Relaxed structures from a DFT study of an O vacancy in amorphous In-Zn oxide (In:Zn = 5:1)

They can include metastable forms and reference structures, such as a clean host or a free molecule. Learned potentials proposed many of the starting structures, and made any amorphous part.

A periodic cell (In60O101Zn12, charge +2), relaxed in r2SCAN:
173
Lattice="13.2563 0 0 0 13.2563 0 0 0 13.2563" pbc="T T T"
O 2.443 1.881 0.037
In 7.873 5.492 0.078
O 3.143 12.376 0.131
O 9.9 1.512 0.21
In 1.641 8.138 0.394
In 1.206 3.523 0.603
O 11.357 8.415 0.614
O 10.786 11.972 0.631
In 4.271 5.547 0.677
In 11.79 0.673 0.932
O 9.656 6.24 0.93
O 3.087 9.655 0.931
O 6.225 6.723 1.032
In 4.087 0.885 1.088
O 7.716 3.606 1.173
O 0.295 9.816 1.207
O 0.62 12.971 1.153
Zn 9.482 8.478 1.288
In 6.37 11.167 1.487
In 1.784 11.261 1.459
O 3.092 6.999 1.642
O 13.044 2.225 1.739
O 0.21 7.018 1.824
O 4.553 3.832 1.931
In 9.275 2.324 2.065
O 5.28 12.892 2.379
O 1.286 4.225 2.584
O 8.012 11.809 2.589
In 12.294 8.567 2.663
In 10.092 11.707 2.696
O 10.545 0.662 2.756
In 3.713 8.864 2.756
O 5.689 9.642 2.755
O 3.005 1.301 2.856
In 6.45 3.61 2.946
Zn 1.693 6.247 2.9
O 8.566 7.831 2.941
O 10.457 9.659 2.868
In 0.912 0.767 3.001
O 10.511 3.876 2.951
In 9.555 5.776 2.972
In 6.641 7.193 2.968
O 7.573 1.852 3.214
In 12.565 3.591 3.32
O 2.683 11.019 3.362
In 3.226 3.486 3.527
O 12.844 12.365 3.546
O 7.511 5.338 3.557
In 7.024 13.201 3.765
O 11.076 7.029 3.928
O 2.21 8.104 4.04
In 3.854 12.791 4.114
O 5.107 7.656 4.206
O 2.688 5.372 4.44
O 12.941 1.813 4.468
O 5.111 3.594 4.604
In 9.569 8.698 4.609
O 12.831 9.431 4.61
In 11.427 0.287 4.71
In 0.914 11.189 4.653
O 10.223 11.871 4.801
O 5.574 11.715 4.895
O 1.905 13.066 4.891
In 5.844 9.653 4.982
O 2.183 2.737 5.27
O 12.69 4.633 5.263
In 3.491 7.092 5.424
O 7.853 9.676 5.391
Zn 0.929 8.3 5.519
O 4.734 0.809 5.597
O 7.856 0.037 5.669
In 11.515 6.36 5.914
In 1.444 4.62 6.01
In 0.901 1.143 6.146
O 10.551 1.672 6.126
O 7.957 3.659 6.096
In 6.023 4.665 6.074
O 9.519 7.03 6.179
In 8.893 11.391 6.328
O 4.354 8.923 6.436
Zn 11.643 3.313 6.509
O 1.31 10.118 6.461
In 3.68 2.212 6.643
O 1.611 6.703 6.552
O 10.188 9.622 6.568
O 12.742 12.774 6.578
In 8.468 1.786 6.718
In 12.234 9.883 6.768
In 5.929 12.802 6.769
O 4.374 6.002 6.93
O 7.009 6.268 6.909
O 12.512 7.789 7.057
In 8.773 5.188 7.228
O 10.875 4.856 7.397
O 12.968 2.3 7.475
O 5.06 3.418 7.565
O 2.379 0.954 7.82
O 2.177 3.78 7.807
In 8.925 8.271 7.81
In 3.016 10.048 7.813
O 7.331 11.583 7.764
In 11.33 0.667 7.943
In 5.552 7.532 7.901
O 6.916 1.021 8.038
O 4.527 11.679 7.978
O 10.035 12.134 8.114
Zn 0.458 12.217 8.245
In 0.756 7.045 8.43
O 7.045 8.819 8.392
In 3.756 4.887 8.602
O 9.526 1.502 8.674
O 12.528 10.648 8.683
In 1.081 2.146 9.119
O 7.729 3.775 9.053
O 9.127 6.29 9.06
O 1.631 8.764 9.104
O 1.97 11.45 9.144
In 6.031 2.534 9.203
O 4.442 9.033 9.193
In 6.058 10.538 9.19
In 8.335 12.963 9.241
O 12.865 0.407 9.362
O 5.536 6.084 9.513
In 3.517 12.881 9.463
O 13.041 5.704 9.566
O 9.64 9.039 9.594
In 11.026 5.424 9.662
In 10.681 10.775 9.719
O 2.521 6.176 9.768
O 4.955 1.056 10.156
In 7.464 5.57 10.204
O 4.409 3.734 10.274
In 9.074 2.692 10.428
O 10.965 3.48 10.414
In 0.624 10.17 10.427
O 7.565 11.352 10.415
In 3.165 8.043 10.515
O 2.272 0.87 10.663
O 0.987 3.267 10.819
O 4.788 11.684 10.837
O 10.269 12.475 10.944
O 7.926 0.979 11.034
Zn 12.097 13.096 11.039
In 1.153 5.318 11.242
Zn 4.703 5.48 11.21
O 11.86 9.667 11.177
In 9.581 8.1 11.436
In 3.548 2.381 11.543
O 10.802 6.477 11.482
Zn 6.032 0.001 11.55
Zn 12.369 3.039 11.625
O 8.073 4.072 11.697
O 2.26 9.523 11.714
O 7.649 7.04 11.755
O 0.159 11.759 11.838
O 4.294 7.21 12.086
Zn 7.555 10.527 12.115
O 0.639 7.146 12.17
O 12.638 1.224 12.303
In 1.344 0.201 12.439
In 3.939 10.628 12.408
O 5.746 4.739 12.647
In 9.071 13.092 12.58
O 2.683 4.633 12.713
Zn 6.044 7.918 12.701
O 5.286 1.588 12.786
Zn 6.625 2.999 12.838
O 12.885 4.546 12.859
O 8.924 9.433 12.897
O 5.864 9.859 12.998
In 11.967 10.38 13.104
O 7.175 12.317 13.06
In 12.036 6.51 13.194

A periodic cell (In60O101Zn12, charge +2), relaxed in HSE06:
173
Lattice="13.2563 0 0 0 13.2563 0 0 0 13.2563" pbc="T T T"
O 2.461 1.905 0.013
In 7.822 5.465 0.073
O 9.908 1.488 0.234
O 3.126 12.376 0.158
In 1.627 8.143 0.417
In 1.209 3.542 0.601
O 11.36 8.405 0.621
O 10.81 11.954 0.649
In 4.254 5.539 0.68
In 11.804 0.67 0.947
O 9.572 6.255 0.918
O 3.044 9.661 0.945
O 6.207 6.713 1.047
In 4.07 0.87 1.09
O 7.708 3.582 1.17
O 0.274 9.84 1.2
O 0.624 12.996 1.166
Zn 9.47 8.435 1.264
In 6.365 11.198 1.496
In 1.757 11.275 1.476
O 3.106 7.011 1.631
O 13.061 2.234 1.739
O 0.233 7.073 1.859
O 4.562 3.86 1.958
In 9.286 2.318 2.066
O 5.288 12.922 2.39
O 1.292 4.233 2.583
O 8.008 11.814 2.601
In 12.287 8.593 2.665
In 3.736 8.852 2.729
In 10.082 11.701 2.697
O 10.557 0.654 2.753
O 5.635 9.72 2.767
O 3.006 1.316 2.851
In 6.462 3.592 2.946
O 10.534 3.877 2.919
In 9.578 5.769 2.94
Zn 1.714 6.258 2.898
O 8.551 7.829 2.949
O 10.455 9.657 2.885
In 0.923 0.784 3.012
In 6.665 7.11 2.985
O 7.59 1.846 3.212
In 12.581 3.594 3.315
O 2.657 11.082 3.362
In 3.242 3.498 3.539
O 7.563 5.295 3.531
O 12.871 12.389 3.567
In 7.035 13.206 3.772
O 11.052 7.021 3.938
O 2.282 8.118 4.047
In 3.855 12.813 4.123
O 5.149 7.666 4.182
O 2.707 5.383 4.44
O 12.938 1.827 4.462
O 5.139 3.61 4.596
In 9.545 8.692 4.603
O 12.859 9.447 4.618
In 11.433 0.291 4.702
In 0.93 11.232 4.678
O 10.213 11.895 4.791
O 5.573 11.738 4.902
O 1.913 13.109 4.912
In 5.852 9.674 4.954
O 2.187 2.761 5.271
O 12.703 4.646 5.261
In 3.542 7.089 5.414
O 7.855 9.701 5.367
Zn 0.993 8.335 5.501
O 4.712 0.805 5.637
O 7.853 0.046 5.673
In 11.511 6.362 5.908
In 1.459 4.649 6
In 0.879 1.171 6.144
O 10.555 1.665 6.126
O 7.962 3.65 6.145
In 6.02 4.613 6.117
O 9.521 7.052 6.208
In 8.901 11.395 6.318
O 4.395 8.918 6.426
Zn 11.648 3.319 6.512
O 1.636 6.726 6.546
O 1.347 10.135 6.451
O 10.187 9.625 6.56
O 12.74 12.803 6.568
In 8.481 1.776 6.729
In 3.637 2.194 6.661
In 12.235 9.84 6.744
In 5.936 12.802 6.772
O 4.377 5.992 6.937
O 6.997 6.233 6.902
O 12.517 7.77 7.043
In 8.779 5.214 7.215
O 10.868 4.871 7.383
O 12.957 2.301 7.488
O 5.026 3.387 7.572
O 2.341 0.968 7.832
O 2.164 3.804 7.793
In 8.943 8.293 7.825
In 3.035 10.036 7.803
O 7.342 11.573 7.75
In 11.328 0.656 7.934
In 5.568 7.509 7.9
O 6.926 1.004 8.041
O 4.537 11.677 7.99
O 10.035 12.122 8.13
Zn 0.449 12.212 8.228
In 0.769 7.056 8.415
O 7.056 8.8 8.393
In 3.742 4.879 8.604
O 12.539 10.624 8.638
O 9.533 1.49 8.668
In 1.058 2.14 9.129
O 7.692 3.74 9.07
O 9.114 6.269 9.076
O 1.651 8.761 9.096
O 1.974 11.443 9.117
In 6.014 2.506 9.185
O 4.454 9.018 9.172
In 6.053 10.525 9.152
In 8.343 12.948 9.232
O 12.848 0.395 9.352
O 5.527 6.052 9.505
In 3.506 12.854 9.483
O 13.028 5.769 9.578
O 9.633 9.056 9.615
In 11.027 5.431 9.666
In 10.734 10.755 9.715
O 2.527 6.173 9.78
O 4.969 1.023 10.148
In 7.441 5.531 10.197
O 4.381 3.704 10.272
In 9.054 2.69 10.412
O 10.92 3.508 10.432
In 0.669 10.19 10.421
O 7.44 11.424 10.432
In 3.179 8.043 10.504
O 2.273 0.868 10.666
O 0.911 3.289 10.787
O 4.725 11.672 10.859
O 7.975 0.957 11.027
O 10.288 12.415 10.968
Zn 12.112 13.086 11.047
In 1.152 5.32 11.237
Zn 4.676 5.458 11.211
O 11.944 9.702 11.161
In 9.485 8.044 11.407
In 3.62 2.291 11.526
O 10.795 6.507 11.468
Zn 6.07 13.165 11.508
Zn 12.338 3.055 11.639
O 8.044 4.057 11.694
O 7.602 7.002 11.74
O 2.282 9.513 11.7
O 0.206 11.781 11.834
O 4.298 7.206 12.064
Zn 7.538 10.525 12.116
O 0.655 7.149 12.187
O 12.623 1.226 12.313
In 3.913 10.63 12.437
In 1.339 0.229 12.455
In 9.096 13.094 12.572
O 2.641 4.688 12.741
O 5.715 4.72 12.659
Zn 6.016 7.92 12.725
O 5.29 1.544 12.793
Zn 6.61 2.978 12.849
O 12.877 4.571 12.869
O 8.891 9.384 12.862
O 5.839 9.876 13.024
In 12.061 6.55 13.137
In 11.974 10.378 13.09
O 7.223 12.3 13.074

A periodic cell (In60O101Zn12, charge +2), relaxed in r2SCAN:
173
Lattice="13.2563 0 0 0 13.2563 0 0 0 13.2563" pbc="T T T"
In 11.61 10.168 0.033
O 2.398 1.935 0.09
In 8.07 5.66 0.052
O 9.938 1.532 0.213
In 1.137 8.341 0.312
In 11.734 5.86 0.379
O 10.688 12.006 0.672
In 0.976 3.439 0.756
In 3.712 5.683 0.789
O 12.361 7.789 0.771
In 11.82 0.648 0.929
O 7.243 7.43 0.996
O 2.861 9.421 1.038
In 4.181 1.241 1.212
O 7.772 3.77 1.195
O 9.798 6.162 1.232
O 0.624 13.025 1.166
O 0.068 10.039 1.278
In 1.745 11.275 1.413
Zn 9.152 8.267 1.472
In 6.304 11.239 1.532
O 12.99 2.224 1.901
O 2.385 4.444 1.909
In 9.227 2.294 2.037
O 4.806 3.076 2.079
O 12.867 5.006 2.093
O 5.254 12.959 2.377
O 4.361 6.846 2.596
O 7.964 11.813 2.623
In 10.077 11.679 2.748
O 10.564 0.663 2.782
Zn 1.209 5.842 2.806
In 12.428 8.518 2.839
O 5.583 9.524 2.787
O 10.606 9.616 2.821
O 2.905 1.229 2.893
O 1.19 7.762 2.946
In 6.54 3.702 2.976
In 6.506 7.283 2.952
In 3.454 8.929 2.953
In 0.869 0.705 3.056
O 10.173 3.806 3.177
O 7.571 1.909 3.258
In 9.493 5.797 3.318
O 8.574 7.784 3.278
O 2.613 10.997 3.348
In 12.2 3.537 3.437
In 3.295 3.399 3.544
O 12.847 12.304 3.608
O 7.404 5.432 3.695
In 7.004 0.017 3.776
O 11.222 7.079 4.103
In 3.823 12.833 4.101
O 2.262 5.259 4.427
O 12.955 1.8 4.503
O 5 4.373 4.511
In 9.788 8.717 4.705
In 0.905 11.145 4.721
In 11.462 0.283 4.761
In 3.986 6.432 4.792
In 6.212 9.796 4.759
O 10.297 11.862 4.818
O 13.064 9.258 4.892
O 5.537 11.736 4.887
O 1.917 13.014 4.938
Zn 1.257 7.857 5.042
O 3.11 8.382 4.952
O 5.849 7.744 5.1
O 8.148 9.927 5.199
O 2.296 2.693 5.269
O 12.499 4.519 5.293
O 4.835 0.939 5.495
O 7.912 0.059 5.638
In 0.948 1.145 6.148
O 8.19 3.678 6.064
In 6.278 4.585 6.115
In 11.764 6.385 6.133
O 10.629 1.666 6.224
In 1.276 4.4 6.162
O 9.625 6.885 6.263
In 9.015 11.415 6.382
O 0.838 6.489 6.473
O 10.348 9.613 6.634
In 8.553 1.771 6.71
In 3.724 2.214 6.737
Zn 11.657 3.277 6.653
O 1.19 10.646 6.739
In 5.934 12.854 6.733
O 12.694 12.971 6.664
O 4.397 6.049 6.831
In 12.439 9.687 6.989
O 0.124 2.718 7.33
In 9.02 5.087 7.393
In 5.778 7.533 7.353
O 5.253 3.368 7.502
O 7.096 5.91 7.475
O 11.096 4.835 7.674
O 12.133 7.76 7.742
O 7.317 11.59 7.65
O 2.429 0.889 7.777
O 2.491 3.771 7.835
In 9.261 8.19 7.921
In 2.893 10.236 7.856
O 4.532 11.696 7.926
In 11.276 0.584 8.049
O 6.986 1.032 7.973
O 7.232 8.752 8.101
O 9.997 12.115 8.202
Zn 0.549 12.244 8.223
In 0.763 7.042 8.512
O 4.481 8.923 8.462
In 3.998 4.957 8.619
O 9.533 1.524 8.73
O 12.54 10.758 8.821
In 6.16 10.386 8.948
O 1.722 8.811 9.021
In 1.273 2.136 9.06
O 7.857 3.788 9.096
In 6.148 2.474 9.211
O 9.317 6.325 9.187
O 12.934 0.587 9.324
O 2.018 11.524 9.325
In 8.279 13.001 9.251
O 2.549 6.21 9.662
O 9.624 9.09 9.725
In 3.734 12.703 9.708
O 5.386 6.24 9.753
In 11.175 5.46 9.871
In 10.696 10.793 9.851
In 7.437 5.725 10.033
O 5.32 0.737 10.138
O 13.126 6.053 10.063
O 4.704 3.614 10.216
In 3.457 8.031 10.175
O 7.637 11.277 10.272
In 9.091 2.803 10.548
O 11.009 3.48 10.506
In 0.615 10.215 10.491
O 2.488 0.876 10.679
O 1.205 3.302 10.724
O 4.757 11.006 10.709
O 10.384 12.526 10.988
Zn 12.228 13.153 11.035
O 8.079 1.037 11.068
O 11.883 9.609 11.313
Zn 12.578 2.957 11.439
Zn 4.86 5.345 11.403
In 1.394 5.372 11.369
In 3.404 2.579 11.536
In 9.765 8.059 11.489
O 7.787 7.135 11.634
O 7.802 4.227 11.711
O 1.967 9.191 11.72
Zn 6.275 0.616 11.811
O 10.685 6.238 11.799
Zn 6.551 11.152 11.763
O 0.234 11.853 11.771
O 4.519 8.083 11.922
O 3.211 4.574 12.215
O 12.76 1.267 12.349
In 1.487 0.155 12.449
In 3.811 10.122 12.47
In 9.149 13.04 12.611
O 13.054 4.482 12.653
Zn 6.287 8.05 12.672
O 5.213 1.942 12.751
Zn 6.392 3.438 13.063
O 7.125 12.569 13.068
O 5.641 5.326 13.185
O 1.898 6.503 13.206
O 9.7 9.239 13.2
O 5.89 10.037 13.178
O 3.108 12.102 13.242

A periodic cell (In60O101Zn12, charge +2), relaxed in HSE06:
173
Lattice="13.2563 0 0 0 13.2563 0 0 0 13.2563" pbc="T T T"
In 11.623 10.213 0.002
O 2.399 1.919 0.105
In 8.056 5.655 0.061
O 9.938 1.515 0.239
In 1.134 8.328 0.301
In 11.754 5.857 0.361
O 10.689 12.008 0.687
In 0.986 3.434 0.767
In 3.695 5.682 0.783
O 12.394 7.754 0.793
In 11.824 0.649 0.944
O 7.245 7.423 0.992
O 2.846 9.39 1.055
In 4.186 1.288 1.246
O 7.769 3.771 1.194
O 9.81 6.148 1.192
O 0.057 10.029 1.249
O 0.621 13.009 1.183
In 1.731 11.252 1.42
Zn 9.153 8.266 1.454
In 6.302 11.267 1.523
O 13.008 2.216 1.905
O 2.393 4.443 1.91
In 9.233 2.296 2.039
O 4.817 3.089 2.127
O 12.873 4.979 2.083
O 5.258 12.979 2.378
O 4.384 6.85 2.594
O 7.958 11.818 2.623
O 10.574 0.662 2.783
Zn 1.199 5.831 2.819
In 12.422 8.523 2.837
O 5.591 9.549 2.78
In 10.07 11.679 2.755
O 2.906 1.238 2.906
In 6.521 7.278 2.949
In 3.488 8.941 2.95
O 10.621 9.631 2.859
In 6.563 3.709 2.988
O 1.142 7.741 2.973
In 0.876 0.701 3.058
O 7.573 1.905 3.232
O 10.186 3.811 3.153
In 9.512 5.806 3.27
O 8.587 7.792 3.261
O 2.608 11.005 3.345
In 12.202 3.533 3.43
In 3.308 3.427 3.566
O 7.441 5.444 3.624
O 12.864 12.315 3.638
In 7.018 0.022 3.774
O 11.205 7.073 4.111
In 3.825 12.848 4.106
O 2.292 5.258 4.431
O 12.949 1.803 4.492
O 5.039 4.392 4.522
In 9.786 8.709 4.709
In 6.238 9.821 4.73
In 0.923 11.157 4.733
In 11.463 0.289 4.756
In 4.004 6.44 4.79
O 10.262 11.907 4.815
O 3.117 8.368 4.915
O 13.072 9.283 4.901
O 5.537 11.745 4.882
O 1.924 13.027 4.939
Zn 1.257 7.866 5.035
O 5.853 7.78 5.092
O 8.16 9.926 5.196
O 2.297 2.706 5.266
O 12.506 4.53 5.279
O 4.799 0.923 5.538
O 7.886 0.085 5.641
In 0.93 1.156 6.131
O 8.161 3.669 6.102
In 11.763 6.385 6.133
O 10.621 1.661 6.229
In 1.279 4.408 6.154
In 6.245 4.549 6.172
O 9.633 6.915 6.288
In 9.015 11.412 6.38
O 0.852 6.483 6.475
Zn 11.658 3.282 6.637
O 10.353 9.617 6.634
In 8.548 1.768 6.729
O 1.215 10.643 6.739
In 5.931 12.854 6.734
O 12.692 12.985 6.663
In 3.683 2.201 6.752
O 4.413 6.051 6.832
In 12.446 9.69 6.98
O 0.125 2.735 7.309
In 5.79 7.54 7.328
In 9.008 5.117 7.37
O 5.215 3.336 7.519
O 7.091 5.913 7.45
O 11.068 4.838 7.65
O 7.312 11.579 7.619
O 12.166 7.765 7.714
O 2.369 0.907 7.772
O 2.484 3.789 7.824
In 9.253 8.206 7.931
In 2.896 10.25 7.88
In 11.261 0.566 8.034
O 6.981 1.018 7.991
O 4.535 11.706 7.956
O 7.228 8.748 8.106
O 9.984 12.109 8.209
Zn 0.553 12.258 8.227
In 0.774 7.048 8.502
O 4.483 8.924 8.45
In 3.989 4.956 8.62
O 9.528 1.509 8.724
O 12.55 10.755 8.809
In 6.154 10.39 8.925
In 1.237 2.148 9.043
O 1.734 8.806 9.029
O 7.811 3.771 9.116
In 6.119 2.455 9.218
O 9.306 6.305 9.184
In 8.27 12.994 9.249
O 12.902 0.603 9.313
O 2.023 11.528 9.333
O 2.566 6.216 9.675
O 9.657 9.079 9.731
O 5.404 6.188 9.763
In 10.717 10.786 9.843
In 3.747 12.68 9.764
In 11.177 5.454 9.854
O 13.144 5.992 10.002
In 7.443 5.711 10.053
O 5.32 0.733 10.167
O 4.66 3.582 10.209
In 3.457 8.038 10.168
O 7.593 11.286 10.243
In 9.075 2.805 10.523
O 10.98 3.496 10.525
In 0.627 10.232 10.497
O 2.493 0.85 10.707
O 1.184 3.277 10.712
O 4.74 10.994 10.724
O 10.388 12.489 11.005
Zn 12.225 13.163 11.035
O 8.102 1.037 11.068
In 1.393 5.346 11.349
O 11.908 9.634 11.306
Zn 4.829 5.299 11.396
In 3.389 2.551 11.543
Zn 12.558 2.954 11.453
In 9.774 8.05 11.493
O 7.81 7.128 11.643
O 7.804 4.239 11.72
O 1.956 9.197 11.728
Zn 6.298 0.643 11.832
O 10.758 6.276 11.767
Zn 6.528 11.159 11.756
O 0.231 11.867 11.761
O 4.531 8.117 11.888
O 3.181 4.536 12.222
O 12.747 1.261 12.366
In 1.482 0.141 12.47
In 3.799 10.107 12.484
In 9.164 13.047 12.609
O 13.076 4.474 12.659
Zn 6.289 8.054 12.669
O 5.21 1.945 12.778
Zn 6.385 3.452 13.075
O 7.152 12.561 13.053
O 5.607 5.328 13.181
O 1.924 6.513 13.163
O 9.748 9.228 13.195
O 5.879 10.056 13.192
O 3.062 12.044 13.234

A periodic cell (In60O101Zn12, charge +2), relaxed in r2SCAN:
173
Lattice="13.2563 0 0 0 13.2563 0 0 0 13.2563" pbc="T T T"
O 2.41 1.929 0.083
In 8.089 5.622 0.059
O 9.977 1.534 0.195
In 11.782 5.76 0.403
In 3.686 5.89 0.662
O 10.727 12.051 0.744
In 1.04 3.463 0.792
In 11.851 0.671 0.93
O 2.774 9.361 0.929
O 7.345 7.452 0.953
O 12.481 7.57 0.96
O 0.643 12.983 1.144
In 4.19 1.167 1.165
O 7.779 3.728 1.175
O 9.834 6.152 1.193
O -0.001 10.025 1.229
In 1.722 11.201 1.356
Zn 9.323 8.338 1.479
In 6.353 11.2 1.495
O 2.485 4.545 1.833
O 13.045 2.189 1.881
In 9.253 2.287 2.029
O 4.867 2.958 2.078
O 12.984 4.903 2.09
O 5.29 12.916 2.332
O 4.373 6.897 2.538
O 8.001 11.787 2.603
O 5.561 9.519 2.714
O 10.582 0.694 2.792
O 2.913 1.19 2.849
Zn 1.243 5.896 2.776
In 12.471 8.547 2.808
In 10.13 11.643 2.761
In 6.536 7.299 2.875
In 3.35 8.891 2.881
O 10.595 9.58 2.885
In 0.886 0.66 3.036
In 6.566 3.685 2.971
O 10.216 3.822 3.123
O 1.252 7.788 3.068
O 8.594 7.802 3.248
O 7.626 1.91 3.298
In 9.52 5.815 3.278
O 2.577 10.972 3.304
In 12.226 3.489 3.426
In 3.332 3.425 3.469
O 7.428 5.446 3.611
O 12.825 12.286 3.594
In 7.012 0.006 3.715
In 3.812 12.803 4.04
O 11.223 7.057 4.098
O 2.317 5.263 4.387
O 12.974 1.77 4.487
O 5.026 4.392 4.461
In 9.765 8.691 4.744
In 6.17 9.774 4.688
In 0.882 11.122 4.706
In 11.463 0.276 4.755
In 4.007 6.478 4.766
O 10.296 11.853 4.828
O 13.043 9.264 4.928
O 5.505 11.711 4.852
O 1.916 12.981 4.918
O 3.162 8.443 4.967
O 5.885 7.723 5.077
Zn 1.289 7.897 5.083
O 2.3 2.692 5.193
O 8.094 9.886 5.239
O 12.537 4.508 5.26
O 4.817 0.933 5.422
O 7.89 0.017 5.594
O 8.174 3.709 6.005
In 0.966 1.125 6.126
In 1.304 4.408 6.091
In 6.268 4.633 6.087
In 11.789 6.384 6.087
O 10.614 1.697 6.17
O 9.641 6.915 6.269
In 8.958 11.422 6.343
O 0.854 6.485 6.435
In 8.535 1.783 6.583
Zn 11.68 3.285 6.6
In 3.733 2.239 6.657
O 10.306 9.657 6.72
In 5.873 12.843 6.666
O 12.659 13.002 6.672
O 4.444 6.072 6.804
O 1.13 10.705 6.763
In 12.416 9.698 7.042
O 0.113 2.678 7.312
In 9.034 5.079 7.349
In 5.84 7.556 7.342
O 5.232 3.405 7.453
O 7.13 5.923 7.453
O 11.101 4.823 7.619
O 2.465 0.922 7.741
O 12.131 7.742 7.708
O 7.254 11.619 7.658
O 6.925 1.112 7.809
O 2.481 3.795 7.777
In 2.886 10.236 7.809
O 4.507 11.686 7.892
In 11.264 0.688 8.027
In 9.351 8.141 7.991
O 9.895 12.255 8.148
O 7.312 8.713 8.229
Zn 0.495 12.223 8.217
O 4.511 8.922 8.444
In 0.774 7.021 8.468
In 3.994 4.972 8.582
O 9.475 1.57 8.67
O 1.701 8.809 8.898
In 6.183 10.357 8.945
O 12.414 10.777 8.917
In 1.303 2.152 9.007
In 6.123 2.496 9.148
O 7.837 3.777 9.082
O 9.351 6.26 9.176
In 8.079 13.109 9.158
O 12.928 0.588 9.312
O 2.028 11.546 9.295
O 2.575 6.235 9.627
O 5.421 6.201 9.724
In 10.35 10.892 9.657
In 3.813 12.668 9.708
In 11.204 5.384 9.833
O 10.007 8.929 9.799
O 13.165 5.915 9.946
O 5.579 0.585 10.031
In 7.466 5.708 10.025
O 4.663 3.567 10.17
In 3.5 8.037 10.177
O 7.93 11.236 10.216
In 0.688 10.177 10.405
In 9.097 2.807 10.532
O 11.052 3.394 10.453
O 2.594 0.817 10.697
O 1.269 3.248 10.71
O 4.95 10.996 10.675
Zn 12.314 13.072 10.978
O 8.221 0.959 11.065
In 1.404 5.355 11.318
O 10.649 12.097 11.309
Zn 12.613 2.903 11.436
Zn 4.889 5.354 11.383
In 3.374 2.605 11.542
O 2.26 9.279 11.495
O 7.877 7.106 11.613
In 9.876 7.946 11.594
O 7.814 4.2 11.701
O 12.65 9.082 11.704
Zn 6.76 11.104 11.696
Zn 6.362 0.619 11.811
O 10.769 6.115 11.792
O 0.243 11.747 11.829
O 4.593 7.948 11.957
O 3.232 4.613 12.185
O 12.787 1.194 12.305
In 1.525 0.123 12.45
In 3.928 10.088 12.492
O 13.106 4.417 12.633
Zn 6.37 8.01 12.639
In 9.229 13.006 12.622
O 5.224 1.902 12.695
O 1.872 6.625 13.012
In 11.751 10.482 12.994
O 7.198 12.528 13.027
Zn 6.341 3.433 13.097
O 6.003 10.015 13.104
O 5.661 5.325 13.179
In 0.902 8.424 13.184
O 9.919 9.286 13.155
O 3.164 12.096 13.249
